Relaxed crystal structures

SrWN3 (P21/c), relaxed in r2SCAN+rVV10:
{"group": "P2_1/c", "cell": {"a": 7.103, "b": 5.028, "c": 12.498, "beta": 130.9}, "sites": [["Sr", "4e", 0.5991, 0.8038, 0.4078], ["W", "4e", 0.0838, 0.2119, 0.2051], ["N", "4e", -0.0144, 1.0465, 0.0432], ["N", "4e", 0.3704, 0.3749, 0.2848], ["N", "4e", 0.1731, 0.9595, 0.3476]]}

Sr3W2N6 (I4/mmm), relaxed in r2SCAN+rVV10:
{"group": "I4/mmm", "cell": {"a": 3.94, "c": 20.849}, "sites": [["Sr", "2b", 0, 0, 0.5], ["Sr", "4e", 0, 0, 0.3171], ["W", "4e", 0, 0, 0.104], ["N", "8g", 0, 0.5, 0.0857], ["N", "4e", 0, 0, 0.1911]]}

Sr3WN4 (C2/c), relaxed in r2SCAN+rVV10:
{"group": "C2/c", "cell": {"a": 17.81, "b": 10.303, "c": 9.895, "beta": 98.04}, "sites": [["Sr", "4e", 0, 0.0131, 0.25], ["Sr", "8f", 0.023, 0.3386, 0.589], ["Sr", "8f", 0.153, 0.2338, 0.1003], ["Sr", "8f", 0.1776, 0.1281, 0.454], ["Sr", "8f", 0.1857, 0.4663, 0.8007], ["W", "4e", 0, 0.3356, 0.25], ["W", "8f", 0.1757, 0.1482, 0.7882], ["N", "8f", 0.0512, 0.2228, 0.3779], ["N", "8f", 0.0656, 0.4344, 0.1567], ["N", "8f", 0.0971, 0.2533, 0.8369], ["N", "8f", 0.1393, 0.002, 0.6906], ["N", "8f", 0.2346, 0.2482, 0.6837], ["N", "8f", 0.2403, 0.0944, 0.9435]]}

Sr2HfS4 (Pbca), no spin, relaxed in r2SCAN+rVV10:
{"group": "Pbca", "cell": {"a": 6.786, "b": 7.047, "c": 15.014}, "sites": [["Sr", "8c", 0.0039, 0.0663, 0.3528], ["Hf", "4a", 0, 0, 0], ["S", "8c", 0.1991, 0.2982, 0.0266], ["S", "8c", 0.931, 0.9847, 0.1655]]}
